Relaxed surfaces of Ni3Co (P-3m1)

Miller indices refer to the conventional cell with roughly a = 4.9 Å, c = 6.1 Å. A slab's termination, or an adsorbate's site, needn't be the most stable one. Unless it was free, the lattice is the bulk crystal's, which may come from another functional.

A (20-21) slab (12 Co and 36 Ni atoms, net moment 46 μB), relaxed in RPBE:
48
Lattice="5.0193 0 0 2.5097 13.0738 0 0 0 20.1826" pbc="T T F"
Ni 1.255 0.727 7.047
Ni 3.764 0.727 7.047
Ni 2.51 2.93 7.044
Ni 5.019 2.914 7.048
Ni 5.019 7.247 7.044
Ni 3.762 9.465 7.037
Ni 6.277 9.465 7.037
Ni 5.019 11.635 7.025
Co 1.249 5.096 7.073
Co 3.771 5.096 7.073
Ni 2.51 7.266 7.057
Co 2.51 11.63 7.086
Co 5.019 4.365 9.046
Co 3.769 10.902 9.037
Co 6.27 10.902 9.037
Ni 5.019 0.013 9.068
Ni 1.25 2.203 9.081
Ni 3.769 2.203 9.081
Ni 2.51 4.358 9.075
Ni 3.768 6.534 9.06
Ni 6.271 6.534 9.06
Ni 2.51 8.743 9.067
Ni 5.019 8.732 9.076
Ni 5.019 13.069 9.062
Ni 2.51 1.466 11.114
Ni 5.019 1.483 11.121
Co 1.25 3.651 11.145
Co 3.769 3.651 11.145
Ni 2.51 5.81 11.115
Ni 5.019 5.82 11.106
Ni 3.768 8.018 11.122
Ni 6.271 8.018 11.122
Ni 2.51 10.194 11.107
Co 5.019 10.188 11.136
Ni 3.769 12.349 11.102
Ni 6.27 12.349 11.102
Ni 1.254 0.752 13.135
Ni 3.765 0.752 13.135
Co 2.51 2.922 13.097
Ni 1.258 5.088 13.146
Ni 3.762 5.088 13.146
Ni 2.51 7.286 13.125
Ni 5.019 7.305 13.138
Co 3.771 9.456 13.11
Co 6.268 9.456 13.11
Ni 2.51 11.622 13.139
Ni 5.019 11.638 13.135
Ni 5.019 2.917 13.158

A (20-21) slab with O added as an adsorbate (12 Co, 36 Ni and 1 O atoms, net moment 46.5 μB), relaxed in RPBE with the first 24 atoms held:
49
Lattice="5.0193 0 0 2.5097 13.0738 0 0 0 20.1826" pbc="T T F"
Ni 1.255 0.727 5.797
Ni 3.764 0.727 5.797
Ni 2.51 2.93 5.794
Ni 5.019 2.914 5.798
Co 1.249 5.096 5.823
Co 3.771 5.096 5.823
Ni 5.019 7.247 5.794
Ni 2.51 7.266 5.807
Ni 3.762 9.465 5.787
Ni 6.277 9.465 5.787
Co 2.51 11.63 5.836
Ni 5.019 11.635 5.775
Ni 5.019 0.013 7.818
Ni 1.25 2.203 7.831
Ni 3.769 2.203 7.831
Ni 2.51 4.358 7.825
Co 5.019 4.365 7.796
Ni 3.768 6.534 7.81
Ni 6.271 6.534 7.81
Ni 2.51 8.743 7.817
Ni 5.019 8.732 7.826
Co 3.769 10.902 7.787
Co 6.27 10.902 7.787
Ni 5.019 13.069 7.812
Ni 2.51 10.194 9.844
Ni 3.759 12.353 9.849
Ni 6.28 12.353 9.849
Ni 2.51 1.469 9.857
Ni 5.019 1.491 9.862
Co 1.25 3.652 9.891
Co 3.769 3.652 9.891
Ni 2.51 5.809 9.856
Ni 5.019 5.822 9.854
Ni 3.768 8.036 9.882
Ni 6.271 8.036 9.882
Co 5.019 10.185 9.917
Co 2.51 2.924 11.843
Ni 5.019 11.706 11.841
Ni 1.25 0.779 11.874
Ni 3.769 0.779 11.874
Ni 5.019 2.926 11.906
Ni 1.256 5.077 11.89
Ni 3.763 5.077 11.89
Ni 2.51 7.224 11.856
Ni 5.019 7.278 11.877
Co 3.812 9.417 11.947
Co 6.226 9.417 11.947
Ni 2.51 11.675 11.963
O 2.51 10.152 13.058

A (20-21) slab with O added as an adsorbate (12 Co, 36 Ni and 1 O atoms, net moment 46.4 μB), relaxed in RPBE with the first 24 atoms held:
49
Lattice="5.0193 0 0 2.5097 13.0738 0 0 0 20.1826" pbc="T T F"
Ni 1.255 0.727 5.797
Ni 3.764 0.727 5.797
Ni 2.51 2.93 5.794
Ni 5.019 2.914 5.798
Co 1.249 5.096 5.823
Co 3.771 5.096 5.823
Ni 5.019 7.247 5.794
Ni 2.51 7.266 5.807
Ni 3.762 9.465 5.787
Ni 6.277 9.465 5.787
Co 2.51 11.63 5.836
Ni 5.019 11.635 5.775
Ni 5.019 0.013 7.818
Ni 1.25 2.203 7.831
Ni 3.769 2.203 7.831
Ni 2.51 4.358 7.825
Co 5.019 4.365 7.796
Ni 3.768 6.534 7.81
Ni 6.271 6.534 7.81
Ni 2.51 8.743 7.817
Ni 5.019 8.732 7.826
Co 3.769 10.902 7.787
Co 6.27 10.902 7.787
Ni 5.019 13.069 7.812
Ni 3.768 12.353 9.841
Ni 6.271 12.353 9.841
Ni 2.51 1.471 9.861
Ni 5.019 1.488 9.865
Co 1.249 3.652 9.89
Co 3.77 3.652 9.89
Ni 2.51 5.807 9.855
Ni 5.019 5.84 9.871
Ni 3.768 8.033 9.873
Ni 6.271 8.033 9.873
Ni 2.51 10.192 9.862
Co 5.019 10.186 9.898
Co 2.51 2.923 11.844
Ni 2.51 7.23 11.837
Ni 1.251 0.763 11.88
Ni 3.768 0.763 11.88
Ni 5.019 2.915 11.905
Ni 1.257 5.07 11.885
Ni 3.762 5.07 11.885
Co 3.731 9.478 11.942
Co 6.308 9.478 11.942
Ni 2.51 11.637 11.864
Ni 5.019 11.693 11.858
Ni 5.019 7.252 11.977
O 5.019 8.774 13.084

A (20-21) slab with O added as an adsorbate (12 Co, 36 Ni and 1 O atoms, net moment 46.6 μB), relaxed in RPBE with the first 24 atoms held:
49
Lattice="5.0193 0 0 2.5097 13.0738 0 0 0 20.1826" pbc="T T F"
Ni 1.255 0.727 5.797
Ni 3.764 0.727 5.797
Ni 2.51 2.93 5.794
Ni 5.019 2.914 5.798
Co 1.249 5.096 5.823
Co 3.771 5.096 5.823
Ni 5.019 7.247 5.794
Ni 2.51 7.266 5.807
Ni 3.762 9.465 5.787
Ni 6.277 9.465 5.787
Co 2.51 11.63 5.836
Ni 5.019 11.635 5.775
Ni 5.019 0.013 7.818
Ni 1.25 2.203 7.831
Ni 3.769 2.203 7.831
Ni 2.51 4.358 7.825
Co 5.019 4.365 7.796
Ni 3.768 6.534 7.81
Ni 6.271 6.534 7.81
Ni 2.51 8.743 7.817
Ni 5.019 8.732 7.826
Co 3.769 10.902 7.787
Co 6.27 10.902 7.787
Ni 5.019 13.069 7.812
Ni 5.019 5.823 9.848
Ni 2.51 1.478 9.856
Ni 5.019 1.49 9.867
Co 1.251 3.655 9.892
Co 3.768 3.655 9.892
Ni 2.51 5.812 9.862
Ni 3.768 8.033 9.876
Ni 6.27 8.033 9.876
Ni 2.51 10.199 9.878
Co 5.019 10.197 9.864
Ni 3.777 12.358 9.851
Ni 6.261 12.358 9.851
Co 2.51 2.935 11.848
Ni 2.51 11.697 11.841
Ni 1.26 0.782 11.876
Ni 3.759 0.782 11.876
Ni 5.019 2.925 11.906
Ni 1.259 5.085 11.89
Ni 3.761 5.085 11.89
Ni 2.51 7.274 11.862
Ni 5.019 7.251 11.866
Co 3.723 9.435 11.935
Co 6.316 9.435 11.935
Ni 5.019 11.679 11.961
O 5.019 10.145 13.064
